Relaxed structures from a DFT study of interstitial H in amorphous In-Ga-Zn oxide (In:Ga:Zn = 3:1:1)

They can include metastable forms and reference structures, such as a clean host or a free molecule. Learned potentials proposed many of the starting structures, and made any amorphous part.

A periodic cell (Ga14HIn42O98Zn14, charge +1), relaxed in r2SCAN:
169
Lattice="12.9138 0 0 0 12.9138 0 0 0 12.9138" pbc="T T T"
In 4.864 7.339 0.066
In 4.74 10.642 0.088
O 3.744 12.494 0.185
Ga 5.101 0.823 0.374
Ga 9.368 1.44 0.385
O 11.252 1.809 0.35
O 4.048 2.444 0.401
O 8.64 9.615 0.365
O 1.053 5.876 0.613
In 1.984 2.468 0.747
O 11.653 8.403 0.704
Zn 2.322 9.04 0.949
In 0.007 12.75 0.941
O 8.505 6.105 1.018
O 11.291 4.791 1.088
O 5.94 5.076 1.147
O 6.452 11.711 1.068
O 1.079 10.851 1.206
Ga 2.728 5.809 1.333
O 6.125 8.392 1.505
O 11.341 11.296 1.61
O 6.105 1.484 1.719
O 3.519 7.387 1.714
Ga 12.553 9.721 1.728
Ga 11.771 2.888 1.83
In 12.415 6.62 1.764
O 1.808 0.638 2.022
O 3.782 10.152 1.96
O 8.929 1.122 2.143
In 5.158 3.413 2.11
In 7.442 9.986 2.086
O 0.643 3.156 2.161
O 3.115 4.274 2.228
O 0.994 8.33 2.159
Ga 7.309 0.141 2.355
In 7.01 6.541 2.486
In 2.721 11.789 2.51
O 12.029 0.815 2.698
In 9.733 4.995 2.661
O 8.434 11.578 2.943
In 4.628 8.599 3.152
In 10.296 12.561 3.184
O 10.761 3.29 3.298
O 8.236 8.399 3.405
O 7.902 4.98 3.541
O 10.975 6.582 3.469
O 11.974 9.35 3.457
O 0.759 6.08 3.668
In 0.807 0.882 3.904
In 1.826 4.122 3.896
O 5.567 6.87 3.877
Ga 1.384 7.854 3.905
In 10.207 8.529 3.943
O 6.013 10.023 4
O 5.282 3.218 4.102
O 1.126 11.595 4.109
O 6.731 0.538 4.15
O 3.816 12.408 4.381
O 2.398 2.12 4.527
O 3.108 7.966 4.46
Zn 4.343 1.602 4.655
Zn 8.18 1.588 4.811
O 10.803 11.13 4.772
Zn 6.784 4.222 4.908
Ga 12.593 10.481 4.898
O 9.94 0.868 4.984
In 5.848 11.838 5.055
In 12.113 5.683 5.216
In 11.211 2.602 5.326
O 0.185 3.785 5.264
O 0.64 8.781 5.325
In 7.391 9.046 5.358
In 4.284 6.522 5.48
O 10.388 4.626 5.711
O 2.935 4.8 5.654
O 12.884 1.174 5.844
O 9.404 8.469 5.897
In 2.369 11.489 5.862
O 8.011 3.102 5.991
O 7.703 11.059 6.112
Zn 1.385 2.491 6.265
O 5.702 5.15 6.306
In 9.72 11.923 6.347
O 5.867 8.025 6.388
O 5.077 1.759 6.501
H 9.768 9.051 6.607
O 0.149 11.082 6.603
O 2.905 9.737 6.708
O 0.337 6.515 6.768
Ga 1.637 8.348 6.878
O 5.019 11.662 6.997
In 4.344 3.758 7.114
O 3.065 7.1 7.24
Ga 9.507 4.368 7.344
Zn 1.849 5.295 7.262
Zn 6.687 6.491 7.37
O 8.406 0.453 7.474
In 7.014 2.082 7.534
O 11.017 2.76 7.526
In 4.775 9.529 7.498
O 2.185 12.737 7.466
O 2.691 2.477 7.608
O 10.928 0.013 7.776
In 0.114 0.075 7.765
O 8.358 5.774 7.864
O 10.246 10.319 7.876
In 4.01 0.583 7.964
Zn 12.235 9.95 8.061
In 7.086 11.724 8.191
Ga 9.875 1.469 8.323
O 0.718 8.638 8.473
O 6.612 9.734 8.467
O 10.859 5.157 8.6
O 8.734 2.962 8.68
O 5.813 3.34 8.706
O 3.347 4.831 8.715
O 5.99 0.538 8.85
O 0.647 4.553 8.789
In 12.566 6.655 8.784
Ga 11.965 3.603 8.964
Ga 3.765 6.687 8.982
O 5.657 6.565 9.123
O 0.182 1.863 9.325
O 10.965 7.916 9.294
Zn 9.423 9.371 9.335
O 12.541 11.516 9.338
O 4.163 8.735 9.363
In 2.073 3.015 9.531
In 9.406 6.401 9.633
Zn 6.478 4.892 9.734
In 10.46 11.893 9.711
O 8.383 11.515 9.88
O 3.498 1.377 10.083
O 2.361 7.031 10.148
O 10.269 1.067 10.161
O 8.299 8.157 10.234
In 6.219 8.543 10.158
In 5.555 1.964 10.349
In 2.402 9.143 10.439
Zn 9.266 3.179 10.609
O 8.215 4.946 10.683
O 2.174 11.319 10.746
O 11.315 3.521 10.795
O 12.592 6.268 10.957
O 10.575 10.074 10.998
Ga 0.353 11.123 10.991
In 12.099 1.513 11.242
Zn 2.679 0.132 11.43
O 5.823 3.793 11.369
In 11.665 8.201 11.411
O 0.519 9.327 11.416
In 1.581 5.705 11.482
O 6.06 10.261 11.478
O 2.122 3.668 11.555
O 10.135 6.713 11.718
In 7.379 11.842 11.721
O 6.136 0.624 11.783
O 6.502 7.111 11.826
O 12.079 12.223 11.934
Zn 4.072 3.994 12.016
Zn 11.244 5.094 12.027
O 1.069 1.112 12.314
O 3.536 8.98 12.325
In 8.456 7.728 12.447
O 8.629 2.878 12.456
O 3.545 5.758 12.521
In 7.427 4.638 12.629
O 9.101 12.651 12.571
In 10.235 10.915 12.848

A periodic cell (Ga14HIn42O98Zn14, charge +1), relaxed in HSE06:
169
Lattice="12.9138 0 0 0 12.9138 0 0 0 12.9138" pbc="T T T"
In 4.843 7.391 0.062
In 4.762 10.675 0.118
O 3.772 12.511 0.125
O 11.243 1.817 0.34
Ga 5.099 0.849 0.355
Ga 9.373 1.418 0.375
O 4.027 2.455 0.424
O 8.683 9.545 0.397
O 1.076 5.886 0.614
In 1.978 2.418 0.745
O 11.688 8.365 0.703
In 0.016 12.71 0.937
O 8.485 6.075 1.006
Zn 2.32 9.069 0.997
O 11.304 4.797 1.085
O 6.471 11.691 1.079
O 5.971 5.011 1.163
Ga 2.746 5.82 1.344
O 1.07 10.825 1.252
O 6.129 8.38 1.524
O 11.333 11.268 1.58
O 6.088 1.466 1.721
O 3.513 7.416 1.712
Ga 12.527 9.699 1.749
Ga 11.779 2.905 1.802
In 12.439 6.606 1.765
O 1.81 0.596 2.023
O 3.797 10.179 1.984
O 8.92 1.093 2.121
O 0.655 3.136 2.134
In 5.143 3.392 2.124
In 7.468 9.964 2.078
O 0.979 8.325 2.195
Ga 7.304 0.113 2.344
O 3.131 4.309 2.266
In 6.994 6.515 2.478
In 9.736 4.984 2.65
In 2.697 11.762 2.577
O 12.037 0.775 2.672
O 8.454 11.558 2.925
In 4.642 8.597 3.157
In 10.295 12.557 3.177
O 10.772 3.288 3.277
O 8.234 8.391 3.417
O 10.989 6.545 3.466
O 11.922 9.358 3.479
O 7.932 5.018 3.561
O 0.764 6.069 3.675
In 0.788 0.881 3.891
In 1.835 4.119 3.899
O 5.547 6.849 3.86
Ga 1.393 7.837 3.924
In 10.198 8.453 3.937
O 6.017 10.016 4.01
O 6.731 0.491 4.138
O 5.297 3.196 4.098
O 1.124 11.6 4.136
O 3.801 12.388 4.411
O 2.383 2.11 4.505
O 3.12 7.968 4.459
Zn 4.328 1.612 4.677
Zn 8.156 1.571 4.806
O 10.845 11.21 4.787
Zn 6.781 4.233 4.905
Ga 12.588 10.484 4.905
O 9.929 0.888 4.966
In 5.832 11.822 5.051
O 0.181 3.76 5.228
In 12.12 5.644 5.209
In 11.202 2.593 5.324
O 0.651 8.784 5.325
In 7.402 9.063 5.355
In 4.282 6.524 5.477
O 10.399 4.6 5.729
O 2.936 4.807 5.653
O 12.88 1.169 5.831
O 9.411 8.495 5.885
In 2.357 11.493 5.886
O 7.974 3.081 5.976
O 7.711 11.066 6.114
Zn 1.389 2.474 6.25
O 5.688 5.164 6.308
In 9.715 11.937 6.337
O 5.887 8.049 6.386
O 5.059 1.783 6.519
H 9.78 9.072 6.59
O 0.168 11.076 6.61
O 2.916 9.753 6.719
O 0.301 6.481 6.759
Ga 1.646 8.373 6.883
O 5.03 11.669 6.995
In 4.341 3.78 7.132
O 3.059 7.116 7.239
Zn 1.848 5.314 7.261
Ga 9.524 4.38 7.366
Zn 6.684 6.495 7.377
O 8.402 0.469 7.469
In 7.011 2.097 7.536
O 11.033 2.752 7.533
In 4.784 9.538 7.501
O 2.178 12.775 7.452
O 2.682 2.509 7.609
O 10.921 0.013 7.758
In 0.101 0.071 7.751
O 8.371 5.785 7.865
O 10.243 10.321 7.876
In 4.006 0.601 7.956
Zn 12.235 9.951 8.058
In 7.083 11.742 8.174
Ga 9.879 1.472 8.316
O 0.684 8.603 8.445
O 6.597 9.768 8.483
O 10.851 5.148 8.626
O 8.746 2.971 8.667
O 5.818 3.351 8.707
O 3.342 4.859 8.709
O 5.984 0.551 8.839
O 0.638 4.553 8.788
In 12.541 6.645 8.767
Ga 11.97 3.592 8.974
Ga 3.767 6.71 8.982
O 5.654 6.584 9.123
O 0.186 1.863 9.338
O 10.954 7.894 9.309
Zn 9.447 9.349 9.341
O 12.521 11.529 9.325
O 4.167 8.763 9.365
In 2.061 3.027 9.525
In 9.391 6.396 9.643
In 10.445 11.888 9.684
Zn 6.453 4.91 9.762
O 8.375 11.548 9.861
O 10.284 1.051 10.145
O 3.497 1.386 10.061
O 2.416 7.06 10.201
O 8.292 8.151 10.232
In 6.223 8.583 10.165
In 5.538 1.975 10.329
In 2.434 9.162 10.484
Zn 9.27 3.189 10.602
O 8.199 4.953 10.706
O 2.151 11.315 10.721
O 11.314 3.508 10.796
O 12.613 6.274 10.948
O 10.584 10.083 10.995
Ga 0.333 11.115 10.967
In 12.096 1.497 11.241
Zn 2.68 0.12 11.4
O 5.81 3.781 11.371
In 11.671 8.192 11.411
O 0.513 9.325 11.381
O 2.135 3.692 11.53
In 1.598 5.721 11.488
O 6.068 10.296 11.496
O 10.138 6.714 11.713
In 7.364 11.889 11.674
O 6.151 0.67 11.775
O 6.47 7.179 11.827
O 12.098 12.225 11.935
Zn 4.069 4.008 12.04
Zn 11.261 5.1 12.013
O 1.067 1.105 12.311
O 8.627 2.85 12.443
In 8.444 7.692 12.438
O 3.542 9.032 12.358
O 3.567 5.776 12.546
In 7.429 4.577 12.643
O 9.09 12.631 12.555
In 10.206 10.899 12.84

A periodic cell (Ga14In42O98Zn14), relaxed in r2SCAN:
168
Lattice="12.9138 0 0 0 12.9138 0 0 0 12.9138" pbc="T T T"
In 5.016 7.32 0.021
In 4.828 10.653 0.104
O 3.773 12.488 0.224
Ga 5.134 0.828 0.428
O 11.321 1.807 0.381
O 4.073 2.458 0.414
Ga 9.433 1.445 0.473
O 8.715 9.702 0.485
O 1.11 5.916 0.618
In 2.004 2.465 0.715
O 11.688 8.386 0.671
O 11.305 4.859 1.046
Zn 2.396 9.039 0.957
In 0.033 12.757 0.991
O 8.588 6.064 1.136
O 5.984 5.188 1.179
O 1.112 10.847 1.229
O 6.45 11.782 1.164
Ga 2.802 5.833 1.288
O 6.227 8.363 1.504
Ga 11.821 3.057 1.718
O 3.662 7.362 1.703
Ga 12.576 9.704 1.727
O 11.363 11.271 1.662
O 6.138 1.55 1.751
In 12.441 6.656 1.76
O 3.828 10.149 1.946
O 1.825 0.669 2.012
O 0.684 3.206 2.113
In 5.189 3.471 2.108
O 1.069 8.325 2.142
O 8.982 1.126 2.207
O 3.17 4.318 2.225
In 7.474 10.063 2.157
Ga 7.334 0.23 2.447
In 2.782 11.822 2.454
In 7.082 6.585 2.59
O 12.084 0.72 2.777
In 9.773 5.018 2.823
In 4.672 8.609 3.125
O 8.393 11.653 3.1
O 10.832 3.286 3.235
In 10.318 12.532 3.201
O 8.34 8.439 3.335
O 11.024 6.624 3.501
O 12.042 9.291 3.459
O 7.907 4.99 3.633
O 0.819 6.077 3.637
In 0.862 0.857 3.935
In 1.896 4.133 3.9
Ga 1.442 7.846 3.896
O 6.039 10.022 3.972
O 5.307 3.306 4.108
O 5.836 7.147 4.123
O 1.226 11.587 4.147
O 6.716 0.623 4.245
In 10.233 8.628 4.168
O 3.902 12.476 4.237
O 3.179 7.938 4.433
O 2.436 2.127 4.537
Zn 4.446 1.618 4.621
O 10.765 10.969 4.745
Ga 12.669 10.453 4.879
O 10.008 0.818 4.983
Zn 6.798 4.236 5.019
In 5.91 11.813 5.033
Zn 8.212 1.43 5.134
O 0.216 3.785 5.242
In 12.181 5.695 5.162
In 11.233 2.561 5.272
O 0.671 8.738 5.316
In 7.298 8.841 5.3
O 10.445 4.601 5.577
In 4.364 6.623 5.598
O 2.972 4.862 5.655
In 2.576 11.554 5.84
O 12.861 1.214 5.86
O 9.228 8.279 5.973
O 8.076 3.134 6.114
O 7.636 10.949 6.159
Zn 1.392 2.494 6.266
In 9.716 11.82 6.317
O 5.743 5.23 6.396
O 5.057 1.856 6.498
O 5.808 8.098 6.613
O 0.082 11.093 6.579
O 2.804 9.751 6.745
O 0.338 6.492 6.753
O 4.739 11.713 6.792
Ga 1.6 8.324 6.901
In 4.326 3.832 7.123
Ga 9.507 4.339 7.148
O 8.303 0.472 7.212
Zn 1.844 5.307 7.271
O 3.04 7.115 7.282
O 2.115 12.806 7.402
In 6.943 2.136 7.607
O 2.674 2.523 7.62
O 10.664 2.779 7.603
Zn 6.778 6.616 7.613
In 4.649 9.62 7.577
In 0.034 0.049 7.736
O 10.841 0.012 7.737
In 3.932 0.667 7.944
Zn 9.434 8.697 7.915
O 10.299 10.38 7.86
O 8.214 5.339 7.957
Zn 12.273 9.959 8.028
In 7.105 11.827 8.156
Ga 9.735 1.324 8.469
O 10.825 5.167 8.52
O 0.644 8.589 8.465
O 3.255 4.854 8.729
O 6.246 10.115 8.718
O 5.873 0.531 8.794
O 5.692 3.359 8.758
O 0.555 4.542 8.801
In 12.518 6.615 8.761
Ga 11.849 3.586 8.969
Ga 3.731 6.696 9.044
O 8.01 7.881 8.961
O 8.357 2.355 9.186
O 10.879 7.859 9.165
O 0.116 1.901 9.274
O 5.587 6.494 9.287
O 12.547 11.505 9.344
O 4.143 8.666 9.419
In 2.018 3.038 9.535
In 9.321 6.33 9.592
In 10.393 11.63 9.647
Zn 6.515 4.834 9.752
O 8.328 11.816 9.84
O 3.476 1.417 10.107
In 6.323 8.574 10.095
O 10.404 0.836 10.209
O 2.266 7.036 10.156
In 5.59 1.941 10.357
In 2.429 9.131 10.516
Zn 9.203 3.086 10.731
O 8.238 4.897 10.748
O 11.217 3.501 10.799
O 2.202 11.31 10.778
O 12.499 6.279 10.977
Ga 0.374 11.125 10.992
O 10.501 10.045 11.071
In 12.106 1.445 11.224
In 11.596 8.254 11.311
Zn 2.71 0.136 11.436
O 5.867 3.757 11.444
O 0.502 9.318 11.38
In 1.523 5.721 11.493
O 2.116 3.701 11.568
O 9.995 6.837 11.64
O 6.232 10.205 11.6
In 7.429 11.897 11.701
O 6.115 0.609 11.807
O 6.756 7.284 11.796
Zn 4.077 3.996 11.973
Zn 11.152 5.144 11.985
O 12.142 12.176 12.018
O 1.091 1.113 12.281
O 3.622 8.971 12.344
O 3.617 5.794 12.468
O 8.689 2.915 12.622
In 7.473 4.636 12.691
O 9.105 12.674 12.663
In 8.564 7.774 12.799
In 10.305 10.982 12.86

A periodic cell (Ga14In42O98Zn14), relaxed in HSE06:
168
Lattice="12.9138 0 0 0 12.9138 0 0 0 12.9138" pbc="T T T"
In 4.997 7.387 0.025
O 3.812 12.511 0.15
In 4.876 10.698 0.153
O 11.282 1.805 0.348
Ga 5.131 0.857 0.426
Ga 9.406 1.41 0.44
O 4.047 2.476 0.441
O 1.134 5.918 0.612
O 8.768 9.613 0.558
In 1.994 2.408 0.7
O 11.712 8.343 0.665
O 11.326 4.843 1.033
Zn 2.392 9.075 1.002
In 0.045 12.695 0.978
O 8.569 6.034 1.126
O 6.006 5.128 1.206
Ga 2.819 5.852 1.3
O 1.095 10.803 1.268
O 6.415 11.755 1.285
O 6.223 8.356 1.524
O 11.351 11.25 1.635
Ga 11.824 3.014 1.701
In 12.463 6.627 1.746
O 3.628 7.416 1.69
Ga 12.532 9.669 1.749
O 6.11 1.543 1.774
O 1.838 0.608 2.003
O 3.835 10.176 1.982
O 0.696 3.165 2.082
In 5.174 3.461 2.141
O 8.956 1.08 2.165
O 1.035 8.318 2.175
In 7.493 10.042 2.176
O 3.192 4.369 2.271
Ga 7.312 0.191 2.458
In 7.069 6.56 2.594
In 2.736 11.771 2.557
O 12.083 0.722 2.716
In 9.771 4.98 2.766
In 4.671 8.598 3.14
O 8.419 11.628 3.102
O 10.839 3.278 3.213
In 10.315 12.548 3.195
O 8.306 8.402 3.377
O 11.032 6.555 3.482
O 11.956 9.282 3.485
O 0.819 6.064 3.64
O 7.952 5.019 3.655
In 0.836 0.892 3.892
In 1.917 4.136 3.905
Ga 1.437 7.831 3.91
O 6.04 9.99 4.005
O 5.33 3.291 4.124
O 5.739 7.044 4.051
In 10.217 8.466 4.145
O 1.161 11.61 4.131
O 6.687 0.575 4.25
O 3.167 7.939 4.443
O 3.827 12.399 4.357
O 2.438 2.114 4.505
Zn 4.444 1.636 4.671
O 10.838 11.109 4.76
Ga 12.627 10.469 4.874
O 9.98 0.862 4.954
Zn 6.81 4.255 5.025
In 5.855 11.784 5.025
In 12.192 5.634 5.145
Zn 8.168 1.409 5.172
O 0.227 3.744 5.191
In 11.221 2.547 5.264
O 0.689 8.773 5.309
In 7.353 8.909 5.339
O 10.473 4.559 5.603
In 4.362 6.612 5.585
O 2.974 4.857 5.662
O 12.868 1.204 5.843
In 2.41 11.545 5.883
O 9.263 8.284 5.973
O 8.059 3.139 6.137
O 7.678 10.96 6.129
Zn 1.413 2.473 6.243
In 9.71 11.831 6.31
O 5.731 5.238 6.408
O 5.057 1.879 6.537
O 5.842 8.107 6.566
O 0.179 11.109 6.57
O 0.313 6.46 6.723
O 2.866 9.781 6.737
Ga 1.641 8.364 6.882
O 4.918 11.735 6.902
O 8.276 0.494 7.187
In 4.326 3.856 7.153
Ga 9.508 4.32 7.159
Zn 1.845 5.332 7.265
O 3.052 7.141 7.272
O 2.129 12.836 7.433
In 6.949 2.167 7.646
O 2.672 2.55 7.623
O 10.665 2.771 7.627
Zn 6.783 6.619 7.609
In 4.7 9.62 7.573
O 10.837 0.015 7.708
In 0.025 0.077 7.747
O 10.346 10.375 7.83
In 3.949 0.682 7.949
Zn 9.465 8.697 7.929
O 8.231 5.346 7.956
Zn 12.313 9.972 8.008
In 7.022 11.854 8.069
O 0.634 8.557 8.408
Ga 9.733 1.307 8.474
O 10.817 5.163 8.537
O 3.245 4.892 8.724
In 12.496 6.608 8.722
O 6.323 10.083 8.692
O 5.874 0.573 8.84
O 5.692 3.387 8.776
O 0.542 4.537 8.79
Ga 11.843 3.582 8.975
Ga 3.737 6.731 9.04
O 8.033 7.878 8.976
O 8.378 2.356 9.191
O 10.884 7.845 9.176
O 0.116 1.896 9.283
O 5.587 6.529 9.278
O 12.544 11.515 9.322
O 4.159 8.714 9.414
In 2 3.054 9.527
In 9.317 6.324 9.595
In 10.393 11.603 9.616
O 8.332 11.857 9.706
Zn 6.484 4.87 9.788
O 3.462 1.435 10.098
In 6.349 8.604 10.098
O 10.425 0.787 10.19
O 2.335 7.08 10.215
In 5.542 1.978 10.368
In 2.478 9.166 10.563
Zn 9.193 3.125 10.727
O 11.208 3.488 10.793
O 8.211 4.925 10.78
O 2.18 11.309 10.755
O 12.522 6.285 10.956
Ga 0.357 11.114 10.968
O 10.502 10.054 11.072
In 12.091 1.424 11.223
In 11.601 8.251 11.3
O 0.501 9.312 11.331
Zn 2.715 0.123 11.414
O 2.12 3.731 11.542
O 5.84 3.771 11.452
In 1.539 5.747 11.49
In 7.417 11.987 11.52
O 10.008 6.836 11.632
O 6.253 10.293 11.599
O 6.151 0.684 11.822
O 6.729 7.363 11.804
Zn 4.061 4.022 12.014
Zn 11.183 5.145 11.969
O 12.152 12.161 12.016
O 1.078 1.101 12.272
O 3.652 9.041 12.377
O 3.646 5.826 12.498
O 8.664 2.888 12.606
O 9.057 12.642 12.61
In 7.453 4.582 12.712
In 8.563 7.73 12.79
In 10.253 10.966 12.862

A periodic cell (Ga14HIn42O98Zn14, charge +1), relaxed in r2SCAN:
169
Lattice="12.9138 0 0 0 12.9138 0 0 0 12.9138" pbc="T T T"
In 4.84 7.308 0.057
In 4.722 10.604 0.072
O 8.545 9.713 0.244
O 3.728 12.469 0.222
Ga 5.102 0.796 0.377
Ga 9.386 1.475 0.431
O 11.279 1.843 0.412
O 4.033 2.411 0.395
O 1.031 5.893 0.64
O 11.628 8.399 0.718
In 1.964 2.477 0.762
O 8.384 6.236 0.883
Zn 2.312 9.002 0.923
O 11.3 4.861 1.049
In 12.869 12.785 0.97
O 5.919 5.078 1.136
O 6.43 11.737 1.065
O 1.055 10.889 1.197
Ga 2.7 5.793 1.351
O 6.099 8.433 1.466
O 11.294 11.245 1.597
O 6.12 1.497 1.698
Ga 11.741 3.152 1.733
O 3.538 7.348 1.729
Ga 12.56 9.725 1.702
In 12.343 6.62 1.777
O 3.753 10.124 1.933
O 1.797 0.664 2.021
In 5.149 3.408 2.076
O 1.002 8.315 2.131
In 7.44 9.993 2.054
O 8.946 1.128 2.183
O 0.608 3.151 2.183
O 3.089 4.239 2.216
Ga 7.316 0.17 2.352
In 7.036 6.56 2.429
In 2.742 11.813 2.41
O 12.053 0.624 2.804
O 8.398 11.582 2.955
In 4.638 8.604 3.124
In 10.286 12.494 3.195
O 10.834 3.232 3.341
O 8.293 8.446 3.377
O 12.065 9.364 3.449
O 7.781 4.946 3.54
In 9.757 4.958 3.575
O 11.012 6.665 3.616
O 0.789 6.068 3.674
In 0.845 0.81 3.926
In 1.828 4.091 3.909
O 5.676 6.955 3.914
Ga 1.406 7.857 3.878
In 10.235 8.726 4.014
O 6.013 10.032 3.976
O 5.222 3.22 4.072
O 6.768 0.589 4.155
O 1.233 11.552 4.182
O 3.911 12.469 4.231
O 3.131 7.966 4.438
Zn 4.358 1.582 4.622
O 2.391 2.1 4.553
Zn 8.25 1.573 4.821
O 10.729 10.966 4.768
Zn 6.686 4.174 4.924
Ga 12.67 10.443 4.92
O 9.981 0.804 5.012
In 5.923 11.853 5.016
In 11.315 2.507 5.332
O 0.203 3.8 5.341
In 12.239 5.752 5.284
O 0.631 8.704 5.334
In 7.346 9.002 5.315
In 4.3 6.538 5.47
O 10.398 4.696 5.638
O 2.942 4.803 5.657
In 2.658 11.524 5.793
O 0.002 1.143 5.864
O 9.34 8.438 5.921
O 8.043 3.126 5.965
O 7.671 11.047 6.133
Zn 1.413 2.454 6.292
O 5.689 5.15 6.315
O 5.853 8.028 6.422
In 9.734 11.873 6.36
O 5.075 1.783 6.488
O 12.907 11.004 6.646
H 9.669 9.004 6.655
O 2.855 9.729 6.697
O 4.825 11.663 6.824
O 0.389 6.537 6.852
Ga 1.621 8.337 6.903
In 4.337 3.761 7.132
O 3.077 7.1 7.236
Ga 9.502 4.344 7.321
Zn 1.88 5.282 7.292
Zn 6.686 6.48 7.383
O 2.176 12.733 7.38
O 8.401 0.46 7.462
In 7.007 2.089 7.513
O 10.967 2.805 7.465
In 4.725 9.533 7.478
O 2.701 2.466 7.645
In 0.118 12.874 7.727
O 10.928 0.029 7.766
O 8.384 5.777 7.801
O 10.181 10.348 7.92
In 3.978 0.601 7.96
Zn 12.17 9.877 8.12
In 7.133 11.743 8.228
Ga 9.871 1.475 8.308
O 0.751 8.648 8.53
O 6.513 9.819 8.478
O 10.866 5.159 8.558
O 8.72 2.956 8.667
O 5.815 3.326 8.715
O 3.343 4.822 8.731
O 5.957 0.508 8.805
O 0.644 4.553 8.809
In 12.598 6.654 8.848
Ga 11.959 3.603 8.96
Ga 3.751 6.688 8.983
O 5.641 6.553 9.101
O 0.147 1.887 9.323
O 10.986 7.947 9.257
O 4.116 8.723 9.343
Zn 9.392 9.394 9.372
O 12.526 11.496 9.356
In 2.049 3.002 9.559
In 9.4 6.408 9.587
In 10.46 11.915 9.715
Zn 6.436 4.899 9.777
O 8.388 11.527 9.927
O 10.266 1.088 10.147
O 3.486 1.363 10.093
O 2.332 7 10.148
In 6.156 8.574 10.135
O 8.246 8.148 10.159
In 5.551 1.944 10.345
In 2.343 9.127 10.409
Zn 9.242 3.183 10.602
O 8.203 4.954 10.659
O 11.287 3.542 10.788
O 2.156 11.323 10.752
O 12.581 6.282 10.985
O 10.565 10.073 10.989
Ga 0.34 11.139 11.021
In 12.085 1.54 11.252
O 5.828 3.774 11.385
In 11.645 8.213 11.426
O 6.019 10.293 11.446
Zn 2.662 0.128 11.455
In 1.566 5.696 11.517
O 0.495 9.34 11.45
O 2.103 3.657 11.576
O 10.1 6.752 11.657
O 6.417 7.171 11.746
O 6.107 0.592 11.768
In 7.382 11.819 11.784
O 12.047 12.245 11.942
Zn 4.072 3.973 12.025
Zn 11.196 5.13 12.016
O 1.051 1.114 12.319
O 3.502 8.951 12.3
In 8.388 7.779 12.37
O 8.641 2.883 12.457
O 3.52 5.727 12.535
In 7.468 4.652 12.65
O 9.1 12.697 12.597
In 10.221 10.944 12.82
